Relaxed structures: Pm-3m SrHg(100) on Fm-3m NaCl(100)

1 cell of SrHg(100) on 1 of NaCl(100), with [001] along [011]; the film is strained by −0.6% and −0.6% in the plane and +0.6% along its normal. The learned potential PET-MAD placed the film on the substrate, for up to three pairs of terminations. DFT then relaxed up to 6 Å on each side of the interface, with the rest of the substrate held and the rest of the film rigid, and the same atoms of each slab alone.

The interface (7 Cl, 3 Hg, 7 Na and 3 Sr atoms), relaxed in r2SCAN+rVV10:
20
Lattice="3.9255 0 0 0 3.9255 0 0 0 43.2" pbc="T T F"
Cl 1.966 1.96 6.863
Na 0.003 3.925 6.969
Na 1.974 1.968 9.677
Cl 0.003 3.925 9.708
Na 0 0 12.475
Cl 1.963 1.963 12.475
Cl 0 0 15.251
Na 1.963 1.963 15.251
Na 0 0 18.026
Cl 1.963 1.963 18.026
Cl 3.918 0 20.828
Na 1.955 1.963 20.8
Cl 1.947 1.962 23.6
Na 3.91 3.924 23.626
Sr 1.937 1.958 26.665
Hg 3.897 3.92 28.457
Sr 1.932 1.956 30.489
Hg 3.893 3.918 32.427
Sr 1.929 1.95 34.38
Hg 3.892 3.909 36.274

The strained slab of Pm-3m SrHg(100) alone (3 Hg and 3 Sr atoms), relaxed in r2SCAN+rVV10:
6
Lattice="3.9255 0 0 0 3.9255 0 0 0 23.04" pbc="T T F"
Sr 1.905 1.948 6.756
Hg 3.867 3.912 8.577
Sr 1.903 1.948 10.593
Hg 3.865 3.911 12.539
Sr 1.9 1.942 14.492
Hg 3.864 3.902 16.386

The interface (7 Cl, 3 Hg, 7 Na and 3 Sr atoms), relaxed in r2SCAN+rVV10:
20
Lattice="3.9255 0 0 0 3.9255 0 0 0 43.2" pbc="T T F"
Cl 1.966 1.96 6.765
Na 0.003 3.925 6.871
Na 1.974 1.968 9.579
Cl 0.003 3.925 9.61
Na 0 0 12.377
Cl 1.963 1.963 12.377
Cl 0 0 15.153
Na 1.963 1.963 15.153
Na 0 0 17.928
Cl 1.963 1.963 17.928
Cl 0.003 0.01 20.724
Na 1.966 1.973 20.71
Na 0.002 0.017 23.504
Cl 1.961 1.982 23.511
Hg 2.208 1.801 26.738
Sr 0.228 3.778 28.578
Hg 2.189 1.818 30.52
Sr 0.224 3.784 32.445
Hg 2.187 1.823 34.482
Sr 0.224 3.782 36.353

The strained slab of Pm-3m SrHg(100) alone (3 Hg and 3 Sr atoms), relaxed in r2SCAN+rVV10:
6
Lattice="3.9255 0 0 0 3.9255 0 0 0 23.04" pbc="T T F"
Hg 2.181 1.83 6.755
Sr 0.218 3.794 8.604
Hg 2.181 1.833 10.519
Sr 0.218 3.795 12.477
Hg 2.18 1.834 14.514
Sr 0.218 3.793 16.385
